Relaxed structures from a DFT study of these cases:
- a 2-atom Cu cluster on bare InP(110)
- a single Cu adatom on bare InP(110)
- a 3-atom Cu cluster on bare InP(110)
- a 4-atom Cu cluster on bare InP(110)
- a 5-atom Cu cluster on bare InP(110)
- a 6-atom Cu cluster on bare InP(110)

They can include metastable forms and reference structures, such as a clean host or a free molecule. Learned potentials proposed many of the starting structures, and made any amorphous part.

A slab (Cu6In30P30), relaxed in r2SCAN+rVV10 with the first 24 atoms held:
66
Lattice="12.4857 0 0 0 11.7716 0 0 0 27.3" pbc="T T F"
P 2.081 1.657 2.001
P 6.243 1.657 2.001
P 10.405 1.657 2.001
P 2.081 7.543 2.001
P 6.243 7.543 2.001
P 10.405 7.543 2.001
In 0 0.414 2.651
In 4.162 0.414 2.651
In 8.324 0.414 2.651
In 0 6.3 2.651
In 4.162 6.3 2.651
In 8.324 6.3 2.651
In 2.081 2.927 4.232
In 6.243 2.927 4.232
In 10.405 2.927 4.232
In 2.081 8.813 4.232
In 6.243 8.813 4.232
In 10.405 8.813 4.232
P 0 4.406 4.312
P 4.162 4.406 4.312
P 8.324 4.406 4.312
P 0 10.292 4.312
P 4.162 10.292 4.312
P 8.324 10.292 4.312
In 4.171 0.012 6.379
P 2.078 1.479 6.369
P 6.259 1.484 6.374
P 10.411 1.51 6.393
In 4.163 5.941 6.361
In 8.358 5.891 6.407
In 12.455 5.891 6.408
P 2.058 7.382 6.383
P 6.27 7.38 6.382
P 10.407 7.414 6.408
In 8.359 11.755 6.408
In 12.463 11.755 6.408
In 2.05 3.013 8.406
In 6.274 3.011 8.421
P 4.165 10.217 8.386
In 10.409 2.982 8.508
P 4.164 4.538 8.502
P 8.339 4.463 8.499
P 12.474 4.465 8.496
In 2.034 8.773 8.538
In 6.298 8.771 8.537
P 8.383 10.254 8.486
P 12.434 10.257 8.49
In 10.409 8.616 8.706
In 4.168 0.223 10.115
In 8.442 0.389 10.112
In 12.395 0.399 10.106
Cu 4.127 3.283 10.447
In 4.142 6.465 10.356
In 8.332 5.944 10.619
P 2.111 1.585 10.662
P 6.235 1.564 10.658
In 12.466 5.899 10.654
P 10.416 1.753 10.804
P 1.986 7.78 10.846
P 6.293 7.781 10.848
P 10.407 7.365 10.916
Cu 1.999 3.521 11.725
Cu 6.27 3.498 11.72
Cu 2.143 5.802 11.899
Cu 6.168 5.784 11.868
Cu 4.154 4.605 12.425

A slab (Cu6In30P30), relaxed in r2SCAN+rVV10 with the first 24 atoms held:
66
Lattice="12.4857 0 0 0 11.7716 0 0 0 27.3" pbc="T T F"
P 2.081 1.657 2.001
P 6.243 1.657 2.001
P 10.405 1.657 2.001
P 2.081 7.543 2.001
P 6.243 7.543 2.001
P 10.405 7.543 2.001
In 0 0.414 2.651
In 4.162 0.414 2.651
In 8.324 0.414 2.651
In 0 6.3 2.651
In 4.162 6.3 2.651
In 8.324 6.3 2.651
In 2.081 2.927 4.232
In 6.243 2.927 4.232
In 10.405 2.927 4.232
In 2.081 8.813 4.232
In 6.243 8.813 4.232
In 10.405 8.813 4.232
P 0 4.406 4.312
P 4.162 4.406 4.312
P 8.324 4.406 4.312
P 0 10.292 4.312
P 4.162 10.292 4.312
P 8.324 10.292 4.312
P 6.254 1.446 6.34
P 2.093 1.502 6.385
P 10.433 1.49 6.386
In 0.013 5.899 6.405
In 4.125 5.914 6.389
In 8.302 5.922 6.399
P 2.069 7.417 6.4
P 6.222 7.398 6.392
P 10.406 7.39 6.398
In 4.141 11.744 6.406
In 0.037 11.754 6.408
In 8.361 11.764 6.396
In 6.173 3.007 8.324
In 2.1 2.979 8.493
In 10.425 2.981 8.478
P 0.014 4.442 8.48
P 4.138 4.486 8.459
P 8.344 4.48 8.531
In 10.459 8.83 8.529
P 4.135 10.246 8.485
P 0.092 10.255 8.49
P 8.314 10.271 8.468
In 6.215 8.754 8.577
In 2.116 8.614 8.693
In 0.131 0.384 10.122
In 4.079 0.4 10.074
In 8.316 0.357 10.145
In 8.355 6.476 10.375
In 0.058 6.007 10.51
Cu 7.535 3.77 10.593
P 10.45 1.568 10.691
P 6.211 1.678 10.663
In 4.133 5.811 10.712
P 2.118 1.754 10.795
P 6.13 7.675 10.846
P 10.496 7.777 10.834
P 2.132 7.373 10.908
Cu 5.346 3.554 11.606
Cu 10.476 3.516 11.694
Cu 6.408 5.634 11.859
Cu 10.466 5.816 11.904
Cu 8.52 4.665 12.525

A slab (Cu6In30P30), relaxed in r2SCAN+rVV10 with the first 24 atoms held:
66
Lattice="12.4857 0 0 0 11.7716 0 0 0 27.3" pbc="T T F"
P 2.081 1.657 2.001
P 6.243 1.657 2.001
P 10.405 1.657 2.001
P 2.081 7.543 2.001
P 6.243 7.543 2.001
P 10.405 7.543 2.001
In 0 0.414 2.651
In 4.162 0.414 2.651
In 8.324 0.414 2.651
In 0 6.3 2.651
In 4.162 6.3 2.651
In 8.324 6.3 2.651
In 2.081 2.927 4.232
In 6.243 2.927 4.232
In 10.405 2.927 4.232
In 2.081 8.813 4.232
In 6.243 8.813 4.232
In 10.405 8.813 4.232
P 0 4.406 4.312
P 4.162 4.406 4.312
P 8.324 4.406 4.312
P 0 10.292 4.312
P 4.162 10.292 4.312
P 8.324 10.292 4.312
In 4.141 0.011 6.393
In 8.329 0.031 6.379
In 12.474 0.001 6.412
P 2.062 1.516 6.401
P 6.231 1.494 6.37
P 10.412 1.51 6.393
In 0.009 5.876 6.407
In 4.174 5.892 6.392
In 8.349 5.883 6.388
P 2.091 7.387 6.405
P 6.259 7.379 6.391
P 10.425 7.381 6.378
P 8.376 4.319 8.42
In 10.376 8.893 8.448
P 8.319 10.368 8.444
In 2.057 2.941 8.548
In 6.287 2.854 8.536
P 4.19 4.371 8.457
P 12.406 4.383 8.498
In 2.092 8.876 8.516
In 6.255 8.893 8.471
P 0.005 10.324 8.508
P 4.169 10.366 8.488
In 10.404 2.723 8.67
In 4.154 6.22 10.139
In 8.318 6.176 10.062
In 12.371 6.264 10.161
In 4.264 0.422 10.311
In 0.065 0.218 10.464
P 2.029 7.43 10.719
P 6.266 7.474 10.698
P 10.276 7.587 10.73
In 8.405 11.726 10.662
P 6.43 1.789 10.818
P 2.14 1.853 10.841
P 10.433 1.508 10.9
Cu 8.884 9.24 11.404
Cu 2.024 9.353 11.733
Cu 6.478 9.436 11.665
Cu 2.203 11.634 11.864
Cu 6.159 11.675 11.983
Cu 4.193 10.28 12.194

A slab (Cu6In30P30), relaxed in r2SCAN+rVV10 with the first 24 atoms held:
66
Lattice="12.4857 0 0 0 11.7716 0 0 0 27.3" pbc="T T F"
P 2.081 1.657 2.001
P 6.243 1.657 2.001
P 10.405 1.657 2.001
P 2.081 7.543 2.001
P 6.243 7.543 2.001
P 10.405 7.543 2.001
In 0 0.414 2.651
In 4.162 0.414 2.651
In 8.324 0.414 2.651
In 0 6.3 2.651
In 4.162 6.3 2.651
In 8.324 6.3 2.651
In 2.081 2.927 4.232
In 6.243 2.927 4.232
In 10.405 2.927 4.232
In 2.081 8.813 4.232
In 6.243 8.813 4.232
In 10.405 8.813 4.232
P 0 4.406 4.312
P 4.162 4.406 4.312
P 8.324 4.406 4.312
P 0 10.292 4.312
P 4.162 10.292 4.312
P 8.324 10.292 4.312
In 4.134 0.006 6.402
In 8.308 0.033 6.371
P 2.044 1.505 6.393
P 6.217 1.498 6.375
P 10.401 1.505 6.385
In 0.023 5.883 6.408
In 4.186 5.893 6.39
In 8.338 5.882 6.391
P 2.102 7.392 6.407
P 6.261 7.392 6.399
P 10.423 7.373 6.379
In 12.462 11.769 6.407
P 4.181 4.31 8.412
P 8.377 4.31 8.423
In 10.353 8.905 8.429
P 8.296 10.367 8.434
In 2.038 2.912 8.548
P 12.432 4.446 8.532
In 2.075 8.881 8.519
In 6.217 8.878 8.513
P 12.474 10.329 8.505
P 4.154 10.374 8.508
In 6.304 2.81 8.577
In 10.46 2.784 8.616
In 3.98 6.116 10.101
In 8.281 6.166 10.058
In 12.228 6.362 10.189
In 4.314 0.392 10.373
In 8.553 0.128 10.512
In 0.113 0.194 10.483
P 6.128 7.293 10.629
P 1.951 7.444 10.727
P 2.21 1.861 10.847
P 10.12 7.716 10.762
P 10.549 1.61 10.863
P 6.456 1.732 10.866
Cu 8.609 9.42 11.43
Cu 6.233 9.13 11.748
Cu 2.045 9.373 11.739
Cu 6.405 11.387 11.795
Cu 2.209 11.655 11.883
Cu 4.196 10.335 12.27

A slab (Cu6In30P30), relaxed in r2SCAN+rVV10 with the first 24 atoms held:
66
Lattice="12.4857 0 0 0 11.7716 0 0 0 27.3" pbc="T T F"
P 2.081 1.657 2.001
P 6.243 1.657 2.001
P 10.405 1.657 2.001
P 2.081 7.543 2.001
P 6.243 7.543 2.001
P 10.405 7.543 2.001
In 0 0.414 2.651
In 4.162 0.414 2.651
In 8.324 0.414 2.651
In 0 6.3 2.651
In 4.162 6.3 2.651
In 8.324 6.3 2.651
In 2.081 2.927 4.232
In 6.243 2.927 4.232
In 10.405 2.927 4.232
In 2.081 8.813 4.232
In 6.243 8.813 4.232
In 10.405 8.813 4.232
P 0 4.406 4.312
P 4.162 4.406 4.312
P 8.324 4.406 4.312
P 0 10.292 4.312
P 4.162 10.292 4.312
P 8.324 10.292 4.312
In 8.312 0.061 6.349
In 0.047 0.026 6.413
P 2.122 1.512 6.405
P 6.23 1.53 6.399
P 10.428 1.511 6.378
In 0.005 5.867 6.399
In 8.284 5.883 6.396
P 10.399 7.341 6.353
P 2.087 7.353 6.362
P 6.213 7.382 6.395
In 4.182 11.77 6.393
In 4.163 5.81 6.483
P 0.039 4.321 8.44
P 8.355 10.337 8.381
In 10.364 2.942 8.515
P 8.242 4.363 8.461
In 2.168 8.727 8.495
In 10.385 8.717 8.497
In 6.255 8.786 8.546
P 4.175 10.303 8.494
P 12.436 10.325 8.548
In 6.098 2.938 8.562
In 2.209 2.956 8.551
P 4.164 4.592 8.691
Cu 10.334 11.592 9.008
In 0.24 6.165 10.1
In 8.165 6.23 10.127
In 4.093 0.404 10.19
In 7.94 0.026 10.527
In 0.088 0.327 10.601
P 10.282 1.528 10.645
P 10.463 7.147 10.589
Cu 0.48 9.354 10.669
P 6.132 1.697 10.817
P 2.109 1.757 10.834
P 2.025 7.697 10.837
P 6.492 7.864 10.908
In 4.283 5.862 11.335
Cu 8.172 9.346 11.418
Cu 10.564 9.01 11.675
Cu 10.098 11.262 11.722
Cu 12.162 10.476 12.618

A slab (Cu6In30P30), relaxed in r2SCAN+rVV10 with the first 24 atoms held:
66
Lattice="12.4857 0 0 0 11.7716 0 0 0 27.3" pbc="T T F"
P 2.081 1.657 2.001
P 6.243 1.657 2.001
P 10.405 1.657 2.001
P 2.081 7.543 2.001
P 6.243 7.543 2.001
P 10.405 7.543 2.001
In 0 0.414 2.651
In 4.162 0.414 2.651
In 8.324 0.414 2.651
In 0 6.3 2.651
In 4.162 6.3 2.651
In 8.324 6.3 2.651
In 2.081 2.927 4.232
In 6.243 2.927 4.232
In 10.405 2.927 4.232
In 2.081 8.813 4.232
In 6.243 8.813 4.232
In 10.405 8.813 4.232
P 0 4.406 4.312
P 4.162 4.406 4.312
P 8.324 4.406 4.312
P 0 10.292 4.312
P 4.162 10.292 4.312
P 8.324 10.292 4.312
In 4.161 0.013 6.383
P 2.071 1.488 6.376
P 6.248 1.49 6.378
P 10.402 1.513 6.395
In 4.162 5.928 6.369
In 8.353 5.887 6.411
In 12.451 5.888 6.409
P 2.056 7.376 6.382
P 6.265 7.379 6.385
P 10.403 7.413 6.407
In 8.345 11.758 6.409
In 12.456 11.759 6.408
In 2.052 3.018 8.421
In 6.27 3.013 8.432
P 4.159 10.207 8.384
In 10.402 2.981 8.515
P 4.164 4.546 8.529
P 8.336 4.467 8.506
P 12.47 4.468 8.504
In 2.025 8.76 8.539
In 6.293 8.761 8.546
P 8.374 10.255 8.487
P 12.434 10.259 8.487
In 10.406 8.626 8.696
In 4.156 0.197 10.129
In 8.43 0.386 10.113
In 12.381 0.395 10.111
Cu 4.127 3.21 10.439
In 4.165 6.478 10.374
In 8.345 5.941 10.637
In 12.469 5.94 10.636
P 2.103 1.575 10.677
P 6.219 1.557 10.671
P 10.403 1.749 10.812
P 10.408 7.387 10.914
P 2.013 7.793 10.862
P 6.322 7.785 10.867
Cu 2.012 3.514 11.726
Cu 6.278 3.494 11.711
Cu 2.14 5.792 11.886
Cu 6.184 5.773 11.878
Cu 4.157 4.602 12.389

A slab (Cu6In30P30), relaxed in r2SCAN+rVV10 with the first 24 atoms held:
66
Lattice="12.4857 0 0 0 11.7716 0 0 0 27.3" pbc="T T F"
P 2.081 1.657 2.001
P 6.243 1.657 2.001
P 10.405 1.657 2.001
P 2.081 7.543 2.001
P 6.243 7.543 2.001
P 10.405 7.543 2.001
In 0 0.414 2.651
In 4.162 0.414 2.651
In 8.324 0.414 2.651
In 0 6.3 2.651
In 4.162 6.3 2.651
In 8.324 6.3 2.651
In 2.081 2.927 4.232
In 6.243 2.927 4.232
In 10.405 2.927 4.232
In 2.081 8.813 4.232
In 6.243 8.813 4.232
In 10.405 8.813 4.232
P 0 4.406 4.312
P 4.162 4.406 4.312
P 8.324 4.406 4.312
P 0 10.292 4.312
P 4.162 10.292 4.312
P 8.324 10.292 4.312
P 2.076 7.307 6.309
P 6.278 7.344 6.341
In 4.151 0.03 6.429
In 8.311 0.022 6.395
In 0.003 0.052 6.385
P 6.24 1.522 6.4
P 10.392 1.514 6.388
In 8.332 5.821 6.429
In 4.184 5.882 6.38
In 12.453 5.869 6.401
P 10.366 7.35 6.352
P 2.081 1.551 6.469
P 0.018 10.124 8.252
In 2.158 8.688 8.428
In 6.178 3.004 8.504
P 12.472 4.43 8.517
P 4.188 4.578 8.515
In 6.178 8.754 8.451
In 10.353 8.797 8.451
P 4.152 10.268 8.456
P 8.262 10.306 8.476
In 10.433 2.877 8.559
In 2.155 3.044 8.603
P 8.348 4.416 8.586
In 12.463 6.339 10.175
In 8.319 6.402 10.203
In 8.212 0.317 10.268
In 12.309 11.168 10.509
P 10.487 1.302 10.65
P 2.161 7.453 10.716
P 6.224 1.751 10.774
In 4.418 5.991 10.764
P 6.267 7.734 10.78
P 10.426 7.668 10.77
In 4.147 10.671 11.023
P 2.02 2.381 11.134
Cu 4.08 1.507 11.212
Cu 12.41 1.938 11.436
Cu 1.774 9.548 11.415
Cu 1.954 0.191 11.618
Cu 5.625 3.712 11.553
Cu 3.335 3.952 11.837

A slab (Cu6In30P30), relaxed in PBEsol with the first 24 atoms held:
66
Lattice="12.4857 0 0 0 11.7716 0 0 0 27.3" pbc="T T F"
P 2.081 1.657 2.001
P 6.243 1.657 2.001
P 10.405 1.657 2.001
P 2.081 7.543 2.001
P 6.243 7.543 2.001
P 10.405 7.543 2.001
In 0 0.414 2.651
In 4.162 0.414 2.651
In 8.324 0.414 2.651
In 0 6.3 2.651
In 4.162 6.3 2.651
In 8.324 6.3 2.651
In 2.081 2.927 4.232
In 6.243 2.927 4.232
In 10.405 2.927 4.232
In 2.081 8.813 4.232
In 6.243 8.813 4.232
In 10.405 8.813 4.232
P 0 4.406 4.312
P 4.162 4.406 4.312
P 8.324 4.406 4.312
P 0 10.292 4.312
P 4.162 10.292 4.312
P 8.324 10.292 4.312
In 4.134 0.009 6.393
In 8.307 0.032 6.367
In 12.462 0.005 6.394
P 2.044 1.506 6.387
P 6.217 1.495 6.367
P 10.399 1.504 6.379
In 0.027 5.895 6.395
In 4.188 5.905 6.381
In 8.334 5.895 6.379
P 2.104 7.403 6.404
P 6.261 7.405 6.401
P 10.424 7.375 6.367
P 4.178 4.31 8.393
P 8.372 4.306 8.396
In 10.361 8.902 8.413
P 8.305 10.366 8.438
In 2.031 2.925 8.529
P 12.428 4.456 8.512
In 2.079 8.886 8.52
In 6.222 8.88 8.528
P 12.477 10.332 8.485
P 4.158 10.378 8.497
In 6.298 2.814 8.558
In 10.46 2.798 8.593
In 8.287 6.174 10.013
In 3.978 6.132 10.066
In 12.215 6.393 10.146
In 4.306 0.427 10.32
In 0.115 0.225 10.424
In 8.563 0.183 10.468
P 6.134 7.283 10.629
P 1.946 7.449 10.717
P 10.102 7.734 10.745
P 10.561 1.641 10.848
P 2.205 1.882 10.835
P 6.455 1.75 10.856
Cu 8.558 9.427 11.239
Cu 6.218 9.134 11.711
Cu 2.069 9.384 11.685
Cu 6.402 11.393 11.707
Cu 2.211 11.667 11.83
Cu 4.204 10.361 12.21

A slab (Cu6In30P30), relaxed in rev-vdW-DF2 with the first 24 atoms held:
66
Lattice="12.4857 0 0 0 11.7716 0 0 0 27.3" pbc="T T F"
P 2.081 1.657 2.001
P 6.243 1.657 2.001
P 10.405 1.657 2.001
P 2.081 7.543 2.001
P 6.243 7.543 2.001
P 10.405 7.543 2.001
In 0 0.414 2.651
In 4.162 0.414 2.651
In 8.324 0.414 2.651
In 0 6.3 2.651
In 4.162 6.3 2.651
In 8.324 6.3 2.651
In 2.081 2.927 4.232
In 6.243 2.927 4.232
In 10.405 2.927 4.232
In 2.081 8.813 4.232
In 6.243 8.813 4.232
In 10.405 8.813 4.232
P 0 4.406 4.312
P 4.162 4.406 4.312
P 8.324 4.406 4.312
P 0 10.292 4.312
P 4.162 10.292 4.312
P 8.324 10.292 4.312
In 8.309 0.015 6.406
P 2.049 1.505 6.42
P 6.219 1.499 6.403
P 10.402 1.506 6.41
In 0.023 5.883 6.435
In 4.185 5.89 6.422
In 8.335 5.885 6.418
P 2.102 7.407 6.437
P 6.259 7.409 6.432
P 10.423 7.388 6.409
In 4.138 11.759 6.441
In 12.464 11.756 6.437
P 4.184 4.307 8.462
P 8.378 4.308 8.464
In 10.355 8.889 8.502
P 8.296 10.378 8.512
In 6.305 2.791 8.634
In 2.039 2.895 8.605
P 12.436 4.444 8.573
In 2.077 8.862 8.592
In 6.221 8.86 8.59
P 12.477 10.339 8.571
P 4.155 10.381 8.591
In 10.462 2.773 8.662
In 3.991 6.087 10.216
In 8.305 6.142 10.155
In 12.237 6.33 10.305
In 4.303 0.407 10.468
In 8.558 0.147 10.595
In 0.099 0.211 10.565
P 6.146 7.293 10.736
P 1.96 7.457 10.834
P 10.128 7.734 10.867
P 10.543 1.663 10.966
P 6.452 1.776 10.984
P 2.207 1.906 10.962
Cu 8.643 9.439 11.604
Cu 6.238 9.127 11.908
Cu 2.028 9.371 11.919
Cu 6.41 11.418 11.929
Cu 2.183 11.685 12.027
Cu 4.197 10.369 12.448

A slab (Cu6In30P30), relaxed in PBEsol with the first 24 atoms held:
66
Lattice="12.4857 0 0 0 11.7716 0 0 0 27.3" pbc="T T F"
P 2.081 1.657 2.001
P 6.243 1.657 2.001
P 10.405 1.657 2.001
P 2.081 7.543 2.001
P 6.243 7.543 2.001
P 10.405 7.543 2.001
In 0 0.414 2.651
In 4.162 0.414 2.651
In 8.324 0.414 2.651
In 0 6.3 2.651
In 4.162 6.3 2.651
In 8.324 6.3 2.651
In 2.081 2.927 4.232
In 6.243 2.927 4.232
In 10.405 2.927 4.232
In 2.081 8.813 4.232
In 6.243 8.813 4.232
In 10.405 8.813 4.232
P 0 4.406 4.312
P 4.162 4.406 4.312
P 8.324 4.406 4.312
P 0 10.292 4.312
P 4.162 10.292 4.312
P 8.324 10.292 4.312
In 0.042 0.036 6.397
In 4.181 0.003 6.382
In 8.315 0.056 6.35
P 2.12 1.512 6.398
P 6.23 1.525 6.39
P 10.423 1.51 6.369
In 8.29 5.895 6.385
In 12.48 5.881 6.386
P 2.084 7.353 6.351
P 6.211 7.38 6.382
P 10.393 7.362 6.367
In 4.162 5.816 6.47
P 0.048 4.309 8.406
P 8.238 4.358 8.435
P 8.361 10.343 8.4
In 6.088 2.945 8.533
In 10.365 2.949 8.493
In 2.216 2.953 8.533
In 2.16 8.74 8.469
In 10.383 8.713 8.542
In 6.26 8.788 8.523
P 4.177 10.302 8.474
P 12.425 10.33 8.528
P 4.157 4.6 8.678
Cu 10.359 11.643 8.918
In 0.25 6.161 10.05
In 4.097 0.418 10.144
In 8.164 6.229 10.09
In 7.944 0.092 10.487
In 0.107 0.328 10.55
P 10.293 1.527 10.615
P 10.469 7.095 10.604
Cu 0.463 9.33 10.608
P 6.119 1.726 10.797
P 2.119 1.767 10.819
P 2.014 7.702 10.809
P 6.533 7.895 10.889
In 4.302 5.949 11.248
Cu 8.245 9.364 11.223
Cu 10.6 8.977 11.637
Cu 10.113 11.232 11.607
Cu 12.165 10.489 12.552

A slab (Cu6In30P30), relaxed in rev-vdW-DF2 with the first 24 atoms held:
66
Lattice="12.4857 0 0 0 11.7716 0 0 0 27.3" pbc="T T F"
P 2.081 1.657 2.001
P 6.243 1.657 2.001
P 10.405 1.657 2.001
P 2.081 7.543 2.001
P 6.243 7.543 2.001
P 10.405 7.543 2.001
In 0 0.414 2.651
In 4.162 0.414 2.651
In 8.324 0.414 2.651
In 0 6.3 2.651
In 4.162 6.3 2.651
In 8.324 6.3 2.651
In 2.081 2.927 4.232
In 6.243 2.927 4.232
In 10.405 2.927 4.232
In 2.081 8.813 4.232
In 6.243 8.813 4.232
In 10.405 8.813 4.232
P 0 4.406 4.312
P 4.162 4.406 4.312
P 8.324 4.406 4.312
P 0 10.292 4.312
P 4.162 10.292 4.312
P 8.324 10.292 4.312
In 8.312 0.044 6.388
P 2.116 1.514 6.433
P 6.227 1.532 6.422
P 10.422 1.514 6.4
In 0 5.863 6.426
In 8.284 5.882 6.425
P 2.085 7.36 6.386
P 6.21 7.394 6.426
P 10.396 7.358 6.387
In 4.179 11.76 6.423
In 0.038 0.01 6.455
In 4.164 5.803 6.511
P 0.04 4.309 8.48
P 8.238 4.364 8.509
P 8.355 10.346 8.464
In 2.217 2.94 8.603
In 6.088 2.927 8.607
In 10.358 2.92 8.572
In 2.161 8.716 8.552
In 10.389 8.705 8.573
In 6.256 8.769 8.621
P 4.173 10.309 8.554
P 12.439 10.333 8.645
P 4.158 4.609 8.753
Cu 10.337 11.622 9.128
In 0.251 6.137 10.186
In 8.153 6.21 10.23
In 4.092 0.404 10.289
In 7.922 0.032 10.628
In 0.097 0.351 10.726
P 10.466 7.14 10.692
P 10.279 1.575 10.78
Cu 0.502 9.363 10.816
P 6.13 1.739 10.916
P 2.123 1.809 10.947
P 2.048 7.691 10.918
P 6.473 7.868 11.023
In 4.286 5.818 11.443
Cu 8.157 9.344 11.554
Cu 10.572 8.998 11.826
Cu 10.083 11.276 11.856
Cu 12.17 10.507 12.784
